Relaxed structures from a DFT study of these cases:
- an In vacancy with added 2 H near the interface of amorphous HfO2 on amorphous In3GaZn2O8
- an In vacancy near the interface of amorphous HfO2 on amorphous In3GaZn2O8

They can include metastable forms and reference structures, such as a clean host or a free molecule. Learned potentials proposed many of the starting structures, and made any amorphous part.

A periodic cell (Ga10H2Hf40In29O160Zn20, charge +3, net moment 2 μB), relaxed in r2SCAN:
261
Lattice="11 0 0 0 11 0 0 0 26.6804" pbc="T T T"
O 4.354 5.724 0.327
In 1.727 9.227 0.25
O 5.084 10.991 0.485
Ga 0.831 4.073 0.741
O 3.48 8.244 0.723
O 10.508 5.385 0.916
In 9.619 1.816 0.959
Zn 5.095 1.863 1.051
O 0.406 7.774 1.128
O 6.999 5.273 1.432
Zn 6.899 7.354 1.413
O 7.4 9.644 1.479
O 8.845 7.325 1.566
In 9.591 9.383 1.788
In 1.904 0.943 1.899
O 0.588 2.591 1.913
In 4.881 9.489 1.937
O 0.68 10.221 1.868
O 1.947 5.049 1.968
In 3.666 6.498 2.115
Zn 7.205 0.404 2.261
In 8.885 5.243 2.331
O 3.582 2.148 2.369
Ga 0.733 6.44 2.408
O 9.21 0.395 2.507
O 6.41 2.245 2.527
Zn 5.928 4.095 2.477
O 9.131 3.175 2.771
O 5.404 7.598 2.782
O 3.135 10.412 2.87
Zn 3.02 3.781 3.224
O 2.112 7.331 3.31
O 4.597 5.004 3.486
In 1.523 9.259 3.626
O 5.78 10.682 3.554
O 10.511 5.891 3.672
Zn 4.239 0.857 3.782
O 10.25 9.059 3.876
Zn 7.752 2.36 3.97
In 10.985 3.334 3.967
O 7.895 5.611 4.229
O 0.638 1.245 4.293
In 9.932 0.067 4.547
O 1.863 3.887 4.74
In 5.796 6.551 4.664
In 9.285 7.348 4.7
O 8.005 0.633 5.012
O 7.324 8.042 5.019
In 6.63 9.905 5.313
O 3.494 1.355 5.453
O 9.763 3.577 5.632
O 7.025 3.044 5.681
O 3.83 6.895 5.658
O 1.891 9.473 5.662
Ga 8.099 4.583 5.789
In 2.611 5.218 6.115
In 1.536 1.067 6.195
O 6.318 5.428 6.354
Ga 3.324 8.488 6.391
O 4.738 9.697 6.374
O 10.124 7.867 6.56
O 10.663 10.948 6.581
Ga 4.269 0.435 6.836
Zn 5.445 3.624 6.846
In 7.587 1.408 6.989
Zn 0.5 9.151 7.058
O 0.943 5.396 7.333
O 7.299 10.352 7.272
O 5.521 1.623 7.448
O 8.828 5.299 7.421
O 3.788 4.299 7.546
In 10.528 3.86 7.648
O 2.777 0.312 7.91
O 0.836 2.178 7.923
Ga 9.386 6.987 7.934
O 2.483 8.193 8.042
O 9.024 2.309 8.135
Zn 6.816 5.93 8.114
In 10.309 0.58 8.561
Zn 1.45 6.649 8.652
O 7.8 7.456 8.771
O 5.13 7.709 8.933
O 6.296 4.233 8.958
In 6.938 9.403 9.032
O 0.505 9.728 9.036
Zn 2.154 1.91 9.329
Zn 5.367 1.291 9.401
O 10.612 7.069 9.406
In 2.71 9.808 9.458
In 4.273 4.511 9.579
O 8.929 10.096 9.668
O 7.197 1.347 9.814
In 7.98 3.374 9.845
O 9.99 4.267 9.811
O 5.351 6.719 9.801
O 4.847 10.378 9.819
O 3.973 2.471 9.888
O 2.582 5.857 10.152
Ga 10.245 8.871 10.19
O 10.405 1.183 10.529
H 2.966 6.704 10.453
O 2.376 0.412 10.792
Ga 9.768 5.905 10.813
O 1.669 3.041 11.126
O 6.749 9.171 11.164
In 8.471 0.598 11.255
O 7.973 5.298 11.26
O 9.144 7.689 11.341
O 2.817 8.443 11.293
In 7.014 7.123 11.432
In 10.639 3.025 11.629
H 3.651 8.058 11.625
Ga 5.373 10.303 11.618
Zn 0.746 0.315 11.766
O 8.546 2.708 11.85
In 3.559 1.968 11.921
O 10.978 9.483 11.893
O 4.068 4.206 11.966
In 2.039 4.851 12.102
O 10.906 5.324 12.168
O 5.554 1.051 12.301
O 5.226 6.893 12.557
In 1.375 8.301 12.906
Zn 8.055 4.204 12.981
O 10.865 1.413 13.112
In 9.184 8.81 13.148
O 8.214 10.704 13.112
Ga 4.956 5.208 13.227
O 2.155 6.438 13.497
O 5.095 9.867 13.466
O 2.704 1.058 13.595
O 6.369 4.222 13.819
O 1.168 3.859 13.914
O 7.65 7.622 13.891
O 10.662 7.59 13.988
Zn 5.785 8.085 14.037
Hf 6.31 0.518 14.265
O 9.298 4.597 14.402
Hf 0.083 5.636 14.399
Zn 3.375 10.406 14.397
Zn 9.715 0.67 14.632
Hf 1.168 1.982 14.672
O 2.298 8.784 14.707
O 4.26 5.33 14.968
O 5.247 2.027 15.13
O 0.413 10.867 15.312
O 7.976 0.631 15.428
Hf 3.089 6.977 15.436
Zn 8.251 6.763 15.533
O 10.404 2.351 15.646
O 4.85 8.004 15.695
Hf 5.78 4.017 15.804
O 1.479 5.842 15.97
O 5.645 10.711 15.998
O 2.428 2.416 16.208
O 9.962 5.988 16.287
O 3.015 10.798 16.301
Hf 9.346 3.861 16.369
O 6.845 5.615 16.39
O 7.493 2.992 16.455
Hf 1.306 9.761 16.692
Hf 4.255 1.285 16.821
O 7.61 8.077 16.969
Hf 5.756 9.039 17.191
O 4.548 3.513 17.336
O 2.454 7.87 17.308
Hf 7.795 1.074 17.379
O 10.757 8.345 17.38
O 0.12 4.127 17.592
Hf 0.619 6.481 17.726
O 9.454 10.791 17.664
Hf 2.035 3.384 17.899
O 5.896 1.339 18.209
O 8.655 4.779 18.173
O 9.225 2.203 18.274
Hf 6.94 6.212 18.33
Hf 9.004 8.897 18.314
O 5.276 7.452 18.424
O 4.45 9.957 18.516
O 7.178 10.13 18.476
O 1.254 10.718 18.47
O 3.34 1.914 18.657
O 2.155 5.226 18.752
O 0.892 2.193 19.125
Hf 10.479 0.606 19.255
O 6.08 4.79 19.256
Hf 5.214 3.016 19.429
O 8.327 7.246 19.437
Hf 3.544 8.208 19.399
Hf 10.134 3.707 19.484
O 10.637 5.877 19.501
O 1.439 7.74 19.73
O 9.986 9.546 19.977
Hf 2.486 0.706 20.089
Hf 5.883 10.735 20.054
O 6.813 2.409 20.451
O 4.5 1.077 20.7
O 9.829 1.977 20.722
O 8.686 4.504 20.669
Hf 1.518 5.815 20.68
O 3.61 6.627 20.661
O 2.686 9.728 20.721
O 5.059 9.075 20.895
O 0.626 0.207 21.01
O 4.293 3.733 21.105
O 0.489 4.023 21.066
Hf 9.256 6.357 21.139
Hf 0.664 9.1 21.209
O 7.321 10.668 21.381
O 2.289 1.955 21.709
O 0.069 6.99 21.866
Hf 7.491 3.462 21.959
Hf 0.31 2.144 22.122
O 8 7.626 22.069
Hf 4.399 5.518 22.231
O 6.414 5.195 22.353
O 2.259 5.659 22.548
Hf 4.142 2.171 22.649
Hf 3.889 9.138 22.601
Hf 8.188 9.537 22.674
O 1.945 8.568 22.808
O 10.205 9.408 22.791
O 8.861 5.368 23.043
O 4.176 0.044 23.091
O 6.186 2.359 23.215
O 8.892 2.62 23.263
O 4.809 7.375 23.261
O 4.032 4.064 23.611
O 0.593 0.678 23.721
O 0.435 3.263 23.826
Hf 7.257 6.581 23.794
Hf 1.344 6.878 23.854
O 7.273 8.638 24.269
O 8.61 10.926 24.251
O 3.213 1.849 24.546
Hf 9.708 4.219 24.548
Hf 7.513 1.71 24.671
Hf 10.494 10.253 24.703
O 3.748 9.195 24.843
O 6.13 0.186 24.893
O 10.93 5.906 24.911
O 5.755 5.787 24.982
O 2.8 6.307 25.06
Hf 4.126 0.123 25.24
O 0.576 8.502 25.236
Hf 1.166 1.901 25.269
O 8.037 3.507 25.484
O 8.414 6.232 25.47
Hf 3.862 4.299 25.595
Hf 4.491 7.373 25.593
Hf 7.265 9.894 26.078
O 10.839 0.57 26.201
O 10.59 3.122 26.201
O 9.278 9.148 26.218
O 5.306 3.122 26.312
O 2.175 3.492 26.293
Zn 6.752 4.679 26.303
Hf 10.02 7.108 26.362
O 2.383 0.294 26.479
O 7.918 0.957 26.64
O 6.041 8.276 26.565

A periodic cell (Ga10H2Hf40In29O160Zn20, charge +3, net moment 2 μB), relaxed in r2SCAN:
261
Lattice="11 0 0 0 11 0 0 0 26.6804" pbc="T T T"
In 1.712 9.234 0.246
O 4.341 5.733 0.344
O 5.052 0.014 0.516
Ga 0.827 4.074 0.742
O 3.46 8.255 0.745
In 9.623 1.822 0.95
O 10.508 5.394 0.937
Zn 5.045 1.886 1.054
O 0.396 7.786 1.147
O 6.978 5.293 1.437
Zn 6.889 7.375 1.413
O 7.394 9.636 1.478
O 8.838 7.333 1.6
In 9.579 9.395 1.788
In 1.89 0.948 1.902
O 0.572 2.6 1.924
In 4.857 9.502 1.949
O 0.665 10.229 1.881
O 1.932 5.048 1.987
In 3.642 6.511 2.119
Zn 7.177 0.433 2.169
In 8.862 5.252 2.327
O 3.555 2.155 2.393
Ga 0.708 6.438 2.412
O 9.188 0.413 2.502
O 6.381 2.27 2.511
Zn 5.888 4.118 2.458
O 9.111 3.19 2.783
O 5.384 7.61 2.791
O 3.112 10.42 2.915
Zn 2.99 3.788 3.238
O 2.087 7.316 3.34
O 4.569 5.013 3.507
O 5.778 10.709 3.54
In 1.499 9.251 3.627
O 10.49 5.889 3.688
Zn 4.231 0.866 3.8
Zn 7.716 2.345 3.938
O 10.227 9.08 3.893
In 10.954 3.375 3.965
O 7.866 5.637 4.233
O 0.62 1.285 4.3
In 9.915 0.103 4.525
In 5.769 6.567 4.658
In 9.243 7.365 4.683
O 1.837 3.881 4.771
O 7.99 0.654 5.014
O 7.284 8.05 5.067
In 6.615 9.933 5.305
O 3.512 1.419 5.474
O 6.994 3.05 5.65
O 9.742 3.634 5.65
O 3.82 6.926 5.688
O 1.827 9.432 5.686
Ga 8.067 4.591 5.774
In 2.582 5.26 6.096
In 1.526 1.168 6.188
O 6.258 5.393 6.342
O 4.707 9.745 6.342
Ga 3.297 8.53 6.392
O 10.624 0.032 6.578
O 10.037 7.902 6.565
Zn 5.349 3.584 6.708
Ga 4.253 0.47 6.87
In 7.572 1.435 6.982
Zn 0.378 9.226 6.997
O 0.934 5.44 7.336
O 7.305 10.378 7.272
O 8.755 5.354 7.432
O 5.511 1.665 7.477
O 3.759 4.292 7.519
In 10.496 3.921 7.655
O 2.717 0.332 7.875
O 0.803 2.239 7.921
Ga 9.291 7.058 7.953
O 8.988 2.369 8.136
Zn 6.799 5.937 8.066
O 2.622 8.165 8.119
In 10.292 0.643 8.565
Zn 1.43 6.711 8.63
O 5.009 7.412 8.585
O 7.686 7.505 8.807
O 0.496 9.729 8.97
In 6.95 9.526 9.085
O 6.242 4.439 9.164
Zn 2.104 1.908 9.322
O 10.58 7.098 9.375
Zn 5.372 1.219 9.461
In 2.704 9.832 9.456
In 4.194 4.395 9.562
O 4.877 10.313 9.629
O 8.927 10.109 9.72
O 7.204 1.392 9.809
O 9.972 4.295 9.805
O 4.965 7.084 9.767
O 3.951 2.396 9.871
In 7.944 3.428 9.854
O 2.595 5.906 10.159
Ga 10.298 8.919 10.2
H 3.056 6.716 10.442
O 10.394 1.187 10.543
O 2.325 0.448 10.738
Ga 9.823 5.934 10.804
O 1.652 3.058 11.09
O 6.499 9.026 11.122
In 8.443 0.636 11.275
O 8.031 5.372 11.298
O 9.265 7.759 11.382
O 3.314 8.83 11.469
In 10.627 3.033 11.634
In 7.22 7.207 11.601
Ga 4.939 9.967 11.6
Zn 0.761 0.354 11.827
O 8.523 2.744 11.839
In 3.539 1.897 11.914
O 4.047 4.174 11.923
O 0.147 9.477 11.865
In 2.025 4.844 12.097
O 5.363 0.781 12.198
O 10.923 5.325 12.162
H 4.498 7.341 12.186
O 5.244 6.848 12.6
In 1.66 8.371 12.834
Zn 8.095 4.235 12.998
O 8.168 10.587 13.018
O 10.829 1.444 13.136
In 9.388 8.871 13.216
Ga 4.867 5.093 13.262
O 2.342 6.47 13.415
O 2.623 0.996 13.566
O 5.127 9.765 13.6
O 6.364 4.209 13.734
O 7.743 7.599 13.808
O 1.2 3.883 13.901
O 10.855 7.625 13.939
Hf 6.308 0.395 14.218
Zn 5.947 8.109 14.194
O 9.295 4.675 14.406
Hf 0.115 5.665 14.411
Zn 3.401 10.42 14.447
Zn 9.762 0.722 14.732
Hf 1.181 2.015 14.706
O 2.359 8.767 14.76
O 5.245 1.944 15.038
O 4.287 5.276 14.994
O 0.458 10.884 15.329
O 8.014 0.468 15.366
Zn 8.309 6.72 15.513
Hf 3.142 6.969 15.479
O 10.427 2.409 15.658
Hf 5.862 3.919 15.754
O 4.931 7.919 15.751
O 1.532 5.829 15.952
O 5.728 10.697 16.061
O 2.466 2.438 16.205
O 10.049 6.022 16.238
O 7.532 2.853 16.325
O 6.955 5.506 16.333
O 3.048 10.806 16.334
Hf 9.305 3.923 16.422
Hf 1.337 9.743 16.709
Hf 4.33 1.263 16.836
O 7.677 8.012 16.937
Hf 7.819 0.99 17.326
O 4.701 3.421 17.299
O 2.506 7.845 17.326
Hf 5.824 8.973 17.26
O 10.812 8.321 17.384
O 0.116 4.125 17.598
O 9.487 10.726 17.633
Hf 0.645 6.45 17.731
Hf 1.995 3.346 17.916
O 5.954 1.294 18.25
O 8.629 4.686 18.18
O 9.228 2.113 18.259
Hf 7.078 6.042 18.333
Hf 9.04 8.843 18.316
O 5.334 7.414 18.451
O 4.492 9.931 18.534
O 7.226 10.064 18.498
O 1.275 10.693 18.476
O 3.365 1.916 18.654
O 2.181 5.184 18.751
O 0.887 2.152 19.121
Hf 10.473 0.583 19.248
O 5.992 4.824 19.315
Hf 5.24 3.016 19.437
Hf 3.606 8.169 19.41
Hf 10.035 3.704 19.453
O 10.665 5.883 19.513
O 8.341 7.224 19.453
O 1.476 7.72 19.738
O 10.009 9.514 19.977
Hf 2.498 0.691 20.082
Hf 5.904 10.73 20.057
O 6.823 2.42 20.477
O 4.511 1.056 20.71
O 9.812 1.965 20.712
O 8.676 4.531 20.712
Hf 1.519 5.787 20.676
O 3.621 6.598 20.676
O 2.708 9.718 20.73
O 5.083 9.067 20.918
O 0.633 0.199 21.005
O 0.468 4.008 21.044
O 4.3 3.705 21.133
Hf 9.274 6.37 21.148
Hf 0.692 9.087 21.2
O 7.346 10.678 21.383
O 2.293 1.944 21.702
O 0.089 6.989 21.885
Hf 7.481 3.469 21.983
Hf 0.31 2.151 22.089
O 8.003 7.626 22.083
Hf 4.401 5.499 22.232
O 6.412 5.194 22.39
O 2.255 5.64 22.555
Hf 3.896 9.137 22.605
Hf 4.14 2.159 22.651
Hf 8.194 9.536 22.674
O 1.952 8.567 22.822
O 10.207 9.41 22.791
O 4.187 0.038 23.109
O 8.865 5.386 23.078
O 6.183 2.354 23.242
O 8.881 2.621 23.278
O 4.799 7.371 23.282
O 4.027 4.054 23.626
O 0.592 0.675 23.719
O 0.427 3.258 23.817
Hf 7.255 6.584 23.806
Hf 1.341 6.87 23.842
O 7.271 8.642 24.276
O 8.603 10.923 24.269
Hf 9.711 4.213 24.546
O 3.201 1.838 24.554
Hf 7.507 1.711 24.685
Hf 10.498 10.256 24.691
O 6.125 0.184 24.923
O 10.928 5.906 24.924
O 3.732 9.197 24.863
O 5.75 5.792 25.002
O 2.793 6.302 25.069
O 0.568 8.5 25.242
Hf 4.119 0.122 25.252
Hf 1.163 1.905 25.257
O 8.045 3.503 25.508
O 8.4 6.252 25.503
Hf 3.854 4.311 25.6
Hf 4.479 7.374 25.593
Hf 7.271 9.879 26.068
O 10.832 0.578 26.199
O 10.596 3.133 26.206
O 9.281 9.148 26.229
O 5.3 3.139 26.325
O 2.175 3.489 26.304
Zn 6.755 4.685 26.305
Hf 10.022 7.111 26.364
O 2.372 0.295 26.495
O 6.022 8.289 26.569
O 7.905 0.955 26.67

A periodic cell (Ga10H2Hf40In29O160Zn20, charge +3, net moment 2 μB), relaxed in r2SCAN:
261
Lattice="11 0 0 0 11 0 0 0 26.6804" pbc="T T T"
In 1.718 9.221 0.244
O 4.348 5.718 0.346
O 5.066 -0.001 0.514
Ga 0.82 4.067 0.738
O 3.46 8.236 0.754
O 10.502 5.385 0.943
In 9.627 1.809 0.951
Zn 5.061 1.876 1.049
O 0.411 7.77 1.152
O 6.975 5.282 1.446
Zn 6.89 7.359 1.412
O 7.399 9.628 1.484
O 8.84 7.329 1.583
In 9.576 9.392 1.797
In 1.891 0.928 1.893
O 0.579 2.581 1.913
In 4.869 9.484 1.945
O 0.665 10.213 1.88
O 1.94 5.054 1.953
In 3.645 6.498 2.123
Zn 7.177 0.42 2.172
In 8.862 5.261 2.336
O 3.563 2.126 2.378
Ga 0.705 6.421 2.415
O 9.191 0.413 2.522
O 6.387 2.263 2.501
Zn 5.896 4.112 2.486
O 9.115 3.19 2.756
O 5.387 7.591 2.793
O 3.116 10.393 2.901
Zn 2.979 3.762 3.181
O 2.082 7.276 3.381
O 4.559 4.99 3.531
O 5.783 10.695 3.54
In 1.501 9.229 3.622
O 10.479 5.905 3.694
Zn 4.223 0.835 3.797
Zn 7.755 2.306 3.901
O 10.23 9.066 3.892
In 10.924 3.327 3.955
O 7.861 5.644 4.234
O 0.622 1.268 4.315
In 9.928 0.072 4.562
O 1.786 3.906 4.666
In 5.777 6.575 4.675
In 9.249 7.366 4.713
O 8.003 0.648 5.025
O 7.287 8.056 5.077
In 6.622 9.94 5.316
O 3.533 1.421 5.468
O 6.992 3.036 5.565
O 9.72 3.63 5.648
O 3.825 6.971 5.669
O 1.834 9.479 5.668
Ga 8.055 4.595 5.775
In 2.47 5.374 5.904
In 1.538 1.146 6.206
Zn 5.272 3.51 6.336
O 6.265 5.37 6.345
Ga 3.298 8.568 6.389
O 4.718 9.765 6.357
O 10.642 0.018 6.602
O 10.026 7.937 6.587
Ga 4.27 0.489 6.887
In 7.557 1.46 6.98
Zn 0.433 9.201 7.048
O 3.676 4.147 7.097
O 0.921 5.482 7.278
O 7.301 10.404 7.28
O 8.753 5.361 7.438
O 5.505 1.715 7.478
In 10.503 3.939 7.649
O 2.736 0.358 7.892
O 0.799 2.249 7.93
Ga 9.297 7.063 7.97
O 8.971 2.388 8.133
Zn 6.789 5.91 8.091
O 2.534 8.21 8.068
O 4.864 7.121 8.533
In 10.277 0.651 8.577
Zn 1.549 6.608 8.697
O 7.669 7.504 8.819
O 0.503 9.77 8.998
In 4.091 4.381 9.075
In 6.957 9.543 9.088
O 6.174 4.504 9.276
Zn 2.077 1.924 9.355
O 10.612 7.086 9.371
Zn 5.34 1.284 9.476
In 2.72 9.82 9.461
O 4.891 10.356 9.627
O 4.829 7.331 9.736
O 8.938 10.11 9.724
O 7.185 1.409 9.822
O 9.963 4.282 9.81
O 3.943 2.505 9.927
In 7.922 3.442 9.861
O 2.695 5.644 9.961
Ga 10.323 8.911 10.194
O 10.359 1.21 10.561
O 2.294 0.448 10.714
Ga 9.825 5.932 10.786
O 6.54 9.08 11.143
O 1.624 2.977 11.171
In 8.419 0.633 11.287
O 8.036 5.38 11.294
O 9.27 7.754 11.363
O 3.351 8.947 11.506
In 7.219 7.219 11.559
Ga 4.972 10.012 11.602
In 10.586 3.035 11.7
H 4.851 3.931 11.687
Zn 0.718 0.318 11.808
In 2.041 4.898 11.806
In 3.448 1.806 11.941
O 8.467 2.761 11.884
O 0.214 9.419 11.861
O 10.961 5.318 12.123
H 4.536 7.423 12.146
O 5.355 0.821 12.203
O 4.068 4.006 12.254
O 5.269 6.922 12.574
In 1.779 8.266 12.797
Zn 7.933 4.27 13.009
O 8.257 10.584 13.047
O 10.827 1.418 13.144
O 2.701 6.347 13.237
In 9.479 8.831 13.194
Ga 4.586 5.378 13.471
O 2.589 0.931 13.61
O 5.161 9.806 13.622
O 6.21 4.473 13.763
O 10.98 7.523 13.829
O 7.807 7.617 13.809
O 1.21 3.873 13.869
Hf 6.313 0.423 14.241
Zn 6.02 8.165 14.171
O 9.267 4.617 14.357
Hf 0.096 5.568 14.363
Zn 3.405 10.377 14.467
Zn 9.746 0.698 14.7
Hf 1.166 2.028 14.698
O 2.373 8.709 14.756
O 5.243 1.97 15.03
O 4.245 5.333 15.264
O 8.012 0.464 15.385
O 0.427 10.863 15.354
Zn 8.289 6.731 15.512
O 10.415 2.407 15.652
Hf 3.167 7.054 15.665
O 4.988 7.984 15.729
Hf 5.841 3.941 15.752
O 1.501 5.907 15.885
O 5.732 10.738 16.093
O 2.455 2.425 16.208
O 10.016 5.993 16.194
O 7.509 2.845 16.321
Hf 9.27 3.909 16.408
O 6.988 5.491 16.351
O 3.045 10.783 16.35
Hf 1.31 9.773 16.74
Hf 4.327 1.264 16.843
O 7.687 8.016 16.957
Hf 7.814 0.986 17.336
O 4.692 3.407 17.312
Hf 5.843 8.992 17.28
O 2.542 7.886 17.409
O 10.813 8.295 17.389
O 0.117 4.137 17.57
O 9.496 10.725 17.648
Hf 0.578 6.387 17.688
Hf 2.001 3.341 17.916
O 8.644 4.692 18.181
O 5.95 1.297 18.268
O 9.221 2.119 18.259
Hf 7.087 6.045 18.341
Hf 9.051 8.844 18.334
O 5.335 7.422 18.444
O 7.237 10.074 18.516
O 1.264 10.711 18.498
O 4.507 9.943 18.556
O 3.356 1.908 18.662
O 2.158 5.203 18.713
O 0.872 2.172 19.121
Hf 10.463 0.592 19.266
O 5.998 4.822 19.313
Hf 5.241 3.018 19.441
Hf 10.038 3.71 19.449
Hf 3.616 8.189 19.442
O 10.662 5.891 19.51
O 8.344 7.227 19.466
O 1.493 7.748 19.797
O 10.012 9.521 19.993
Hf 2.495 0.704 20.106
Hf 5.907 10.748 20.073
O 6.822 2.414 20.485
O 4.507 1.065 20.726
O 9.803 1.98 20.718
O 8.674 4.532 20.707
Hf 1.525 5.806 20.665
O 3.637 6.579 20.657
O 2.715 9.744 20.759
O 5.086 9.073 20.936
O 0.626 0.216 21.017
O 0.466 4.021 21.043
O 4.298 3.707 21.133
Hf 9.278 6.367 21.16
Hf 0.696 9.098 21.223
O 7.35 10.68 21.398
O 2.289 1.958 21.717
O 0.089 6.986 21.896
Hf 7.492 3.466 21.986
Hf 0.302 2.169 22.097
O 8.005 7.622 22.092
Hf 4.405 5.5 22.23
O 6.416 5.189 22.393
O 2.262 5.649 22.544
Hf 3.899 9.143 22.625
Hf 4.142 2.167 22.659
Hf 8.193 9.531 22.686
O 1.956 8.569 22.84
O 10.206 9.404 22.805
O 4.188 0.045 23.121
O 8.868 5.377 23.076
O 6.187 2.355 23.245
O 8.889 2.618 23.286
O 4.799 7.368 23.286
O 4.028 4.058 23.626
O 0.586 0.679 23.722
O 0.43 3.266 23.824
Hf 7.259 6.576 23.811
Hf 1.342 6.863 23.844
O 7.269 8.635 24.286
O 8.605 10.919 24.277
O 3.204 1.844 24.563
Hf 9.707 4.218 24.559
Hf 7.508 1.709 24.689
Hf 10.499 10.253 24.701
O 6.13 0.181 24.922
O 10.935 5.9 24.933
O 3.744 9.196 24.873
O 5.757 5.789 25.008
O 2.796 6.295 25.07
O 0.569 8.494 25.247
Hf 4.124 0.124 25.258
Hf 1.162 1.903 25.257
O 8.041 3.5 25.513
O 8.413 6.239 25.499
Hf 3.851 4.3 25.601
Hf 4.482 7.363 25.596
Hf 7.269 9.876 26.074
O 10.838 0.574 26.206
O 10.591 3.126 26.205
O 9.283 9.146 26.234
O 5.301 3.123 26.312
O 2.172 3.483 26.305
Zn 6.746 4.67 26.317
Hf 10.026 7.11 26.371
O 2.375 0.281 26.493
O 6.019 8.284 26.581
O 7.907 0.947 26.674
